Relaxed structures: Pnma Li3PO4(100) on P63mc AlN(10-10)

1 cell of Li3PO4(100) on 2 of AlN(10-10), with [001] along [0001]; the film is strained by +2.3% and +2.0% in the plane and −1.6% along its normal. The learned potential PET-MAD placed the film on the substrate, for up to three pairs of terminations. DFT then relaxed up to 6 Å on each side of the interface, with the rest of the substrate held and the rest of the film rigid, and the same atoms of each slab alone.

The interface (28 Al, 24 Li, 28 N, 32 O and 8 P atoms), relaxed in r2SCAN+rVV10:
120
Lattice="0 4.9718 0 -6.2031 0 0 0 0 50.4" pbc="T T F"
N -3.103 3.088 6.562
N -0.002 3.088 6.562
Al -3.104 4.838 6.759
Al -0.003 4.838 6.759
Al -4.653 2.504 7.329
Al -1.552 2.504 7.329
N -4.655 0.605 7.392
N -1.553 0.605 7.392
N -4.654 3.065 9.202
N -1.552 3.065 9.202
Al -4.654 4.949 9.238
Al -1.552 4.949 9.238
N -3.103 0.586 10.088
N -0.002 0.586 10.088
Al -3.103 2.49 10.084
Al -0.001 2.49 10.084
N -3.102 3.066 11.883
N 0 3.066 11.883
Al -3.102 4.963 11.883
Al 0 4.963 11.883
N -4.652 0.58 12.778
N -1.551 0.58 12.778
Al -4.652 2.478 12.778
Al -1.551 2.478 12.778
N -4.652 3.066 14.569
N -1.551 3.066 14.569
Al -4.652 4.963 14.569
Al -1.551 4.963 14.569
N -3.102 0.58 15.464
N 0 0.58 15.464
Al -3.102 2.478 15.464
Al 0 2.478 15.464
N -3.102 3.066 17.255
N 0 3.066 17.255
Al -3.102 4.963 17.255
Al 0 4.963 17.255
N -4.652 0.58 18.15
N -1.551 0.58 18.15
Al -4.652 2.478 18.15
Al -1.551 2.478 18.15
N -4.645 3.068 19.949
N -1.558 3.068 19.949
Al -4.65 4.969 19.944
Al -1.553 4.969 19.944
N -3.102 0.58 20.833
N 0 0.582 20.816
Al -3.101 2.472 20.846
Al 0 2.471 20.814
Al 0 0.01 22.634
N 0 3.079 22.611
Al -3.101 0.019 22.657
N -3.101 3.08 22.702
Al -4.68 2.407 23.421
Al -1.522 2.407 23.421
N -4.655 0.594 23.468
N -1.548 0.594 23.468
Li -4.691 0.044 25.291
Li -1.511 0.044 25.29
O -4.934 2.926 25.297
O -1.268 2.926 25.297
P 0 2.445 26.084
O 0 0.925 26.21
Li -3.101 3.005 26.166
O -3.1 4.961 26.463
O 0 3.088 27.477
Li -0.001 0.041 27.854
P -3.101 0.545 27.896
O -3.1 2.099 27.88
O -1.837 0.049 28.641
O -4.368 0.051 28.638
Li -4.62 3.041 28.656
Li -1.581 3.038 28.66
Li -4.675 0.559 30.442
Li -1.53 0.566 30.446
O -1.268 2.539 30.51
O -4.931 2.556 30.506
P -6.202 3.066 31.224
O -6.202 4.615 31.202
Li -3.103 2.537 31.321
O -3.103 0.514 31.563
O -0.003 2.553 32.677
Li -0.004 0.532 32.921
P -3.107 0.004 33.016
O -3.106 3.427 33.04
O -4.379 0.513 33.733
O -1.839 0.533 33.73
Li -4.633 2.51 33.799
Li -1.576 2.505 33.793
Li -4.677 0.02 35.565
Li -1.531 0.023 35.561
O -4.937 3.017 35.629
O -1.275 3.001 35.626
O -0.005 0.941 36.319
P -0.004 2.49 36.343
Li -3.103 3.018 36.439
O -3.105 0.069 36.681
O 0 3.001 37.796
Li 0 0.054 38.038
P -3.102 0.58 38.134
O -3.101 2.129 38.159
O -4.372 0.053 38.847
O -1.831 0.07 38.851
Li -1.573 3.045 38.917
Li -4.631 3.053 38.915
Li -4.673 0.56 40.675
Li -1.524 0.565 40.677
O -4.938 2.54 40.741
O -1.266 2.543 40.743
P -6.202 3.077 41.448
O -6.201 4.62 41.407
Li -3.101 2.559 41.482
O -3.099 0.491 41.741
O 0 2.602 42.922
P -3.1 0.018 43.222
Li -6.202 0.449 43.197
O -3.1 3.428 43.241
Li -4.566 2.422 43.822
Li -1.638 2.422 43.823
O -4.375 0.538 43.904
O -1.825 0.538 43.904

The strained slab of Pnma Li3PO4(100) alone (24 Li, 32 O and 8 P atoms), relaxed in r2SCAN+rVV10:
64
Lattice="0 4.9718 0 -6.2031 0 0 0 0 32" pbc="T T F"
O -4.928 3.033 6.777
O -1.276 3.032 6.777
Li -4.737 4.915 6.856
Li -1.464 4.915 6.855
O -0.001 0.949 7.434
P -0.001 2.511 7.458
Li -3.101 2.935 7.482
O -3.101 0.13 7.755
O 0 2.98 8.94
Li -0.001 0.086 9.196
P -3.101 0.602 9.23
O -3.101 2.144 9.275
O -4.368 0.065 9.934
O -1.837 0.063 9.936
Li -4.628 3.059 10.001
Li -1.575 3.057 10.003
Li -4.677 0.567 11.761
Li -1.533 0.574 11.765
O -1.271 2.547 11.829
O -4.934 2.564 11.826
P -0.001 3.074 12.544
O -0.001 4.623 12.521
Li -3.105 2.545 12.641
O -3.106 0.522 12.882
O -0.005 2.562 13.996
Li -0.007 0.541 14.24
P -3.11 0.012 14.335
O -3.108 3.436 14.36
O -1.841 0.542 15.05
O -4.381 0.522 15.052
Li -4.635 2.519 15.118
Li -1.578 2.514 15.113
Li -4.68 0.028 16.884
Li -1.534 0.032 16.88
O -4.94 3.025 16.949
O -1.277 3.009 16.946
O -0.008 0.95 17.639
P -0.006 2.498 17.663
Li -3.106 3.026 17.758
O -3.107 0.078 18
O -0.003 3.01 19.116
Li -0.002 0.062 19.357
P -3.105 0.589 19.453
O -3.103 2.137 19.478
O -4.375 0.061 20.166
O -1.834 0.078 20.17
Li -4.633 3.062 20.234
Li -1.576 3.053 20.236
Li -4.676 0.569 21.994
Li -1.527 0.574 21.996
O -4.941 2.548 22.06
O -1.269 2.551 22.062
O 0 4.629 22.727
Li -3.104 2.567 22.802
P -0.002 3.086 22.767
O -3.102 0.499 23.06
O -0.002 2.611 24.241
P -3.103 0.026 24.541
Li -0.001 0.458 24.516
O -3.103 3.436 24.56
Li -4.568 2.431 25.141
Li -1.64 2.43 25.143
O -4.378 0.546 25.223
O -1.827 0.546 25.223
